Relaxed structures: I41/amd Sn(100) on Im-3m Na(110)

4 cells of Sn(100) on 6 of Na(110), with [010] along [1-10]; the film is strained by +1.4% and −1.5% in the plane and −0.1% along its normal. The learned potential PET-MAD placed the film on the substrate, for up to three pairs of terminations. DFT then relaxed up to 6 Å on each side of the interface, with the rest of the substrate held and the rest of the film rigid, and the same atoms of each slab alone.

The interface (Na24Sn32), relaxed in r2SCAN+rVV10:
56
Lattice="-4.8305 3.4157 0 -7.2458 -10.2471 0 0 0 33.6" pbc="T T F"
Na -10.867 -5.125 6.827
Na -7.244 -5.125 6.827
Na -8.452 -1.709 6.827
Na -4.829 -1.709 6.827
Na -6.037 1.706 6.827
Na -2.414 1.706 6.827
Na -8.452 -6.837 9.782
Na -9.66 -3.421 9.782
Na -6.037 -3.421 9.782
Na -7.245 -0.005 9.782
Na -3.622 -0.005 9.782
Na -4.83 3.41 9.782
Na -10.842 -5.102 12.704
Na -3.635 -5.141 12.705
Na -4.811 -1.68 12.703
Na -2.421 1.683 12.704
Na -7.247 -5.133 12.805
Na -6.038 1.7 12.8
Na -11.926 -6.714 15.618
Na -5.983 -3.221 15.621
Na -8.523 -7.03 15.671
Na -2.583 -3.535 15.669
Na -4.817 -6.807 15.794
Na -3.615 0.027 15.795
Sn -9.419 -5.564 18.335
Sn -4.995 -4.547 18.323
Sn -5.738 -0.482 18.338
Sn -1.424 0.614 18.323
Sn -6.845 -7.074 18.39
Sn -7.566 -3.031 18.379
Sn -3.189 -1.974 18.389
Sn -3.968 2.11 18.378
Sn -7.867 -8.532 21.106
Sn -10.179 -6.679 21.113
Sn -6.033 -5.968 21.136
Sn -8.359 -4.135 21.133
Sn -4.218 -3.427 21.104
Sn -6.53 -1.574 21.116
Sn -2.413 -0.843 21.136
Sn -4.74 0.991 21.133
Sn -6.777 -7.024 23.997
Sn -9.431 -5.654 24
Sn -4.965 -4.462 23.997
Sn -7.62 -3.093 24
Sn -3.154 -1.9 23.997
Sn -5.808 -0.531 24
Sn -1.343 0.661 23.997
Sn -3.997 2.031 24
Sn -7.817 -8.5 26.75
Sn -6.006 -5.938 26.75
Sn -4.194 -3.376 26.75
Sn -2.383 -0.815 26.75
Sn -10.185 -6.723 26.758
Sn -8.374 -4.162 26.758
Sn -6.562 -1.6 26.758
Sn -4.751 0.962 26.758

The strained slab of I41/amd Sn(100) alone (Sn32), relaxed in r2SCAN+rVV10:
32
Lattice="-4.8305 3.4157 0 -7.2458 -10.2471 0 0 0 21.6" pbc="T T F"
Sn -6.88 -7.18 6.575
Sn -9.304 -5.486 6.586
Sn -5.067 -4.619 6.57
Sn -7.493 -2.924 6.591
Sn -3.258 -2.057 6.571
Sn -5.68 -0.363 6.593
Sn -1.444 0.506 6.579
Sn -3.869 2.198 6.586
Sn -7.844 -8.548 9.313
Sn -10.157 -6.697 9.315
Sn -6.033 -5.988 9.305
Sn -8.346 -4.135 9.32
Sn -4.222 -3.426 9.303
Sn -6.535 -1.572 9.322
Sn -2.413 -0.864 9.306
Sn -4.721 0.988 9.317
Sn -6.775 -7.035 12.269
Sn -9.43 -5.665 12.272
Sn -4.964 -4.473 12.269
Sn -7.618 -3.103 12.272
Sn -3.152 -1.911 12.269
Sn -5.807 -0.542 12.272
Sn -1.341 0.651 12.269
Sn -3.995 2.02 12.272
Sn -7.816 -8.511 15.022
Sn -10.184 -6.734 15.031
Sn -6.004 -5.949 15.022
Sn -8.372 -4.172 15.031
Sn -4.193 -3.387 15.022
Sn -6.561 -1.611 15.031
Sn -2.381 -0.825 15.022
Sn -4.749 0.951 15.031
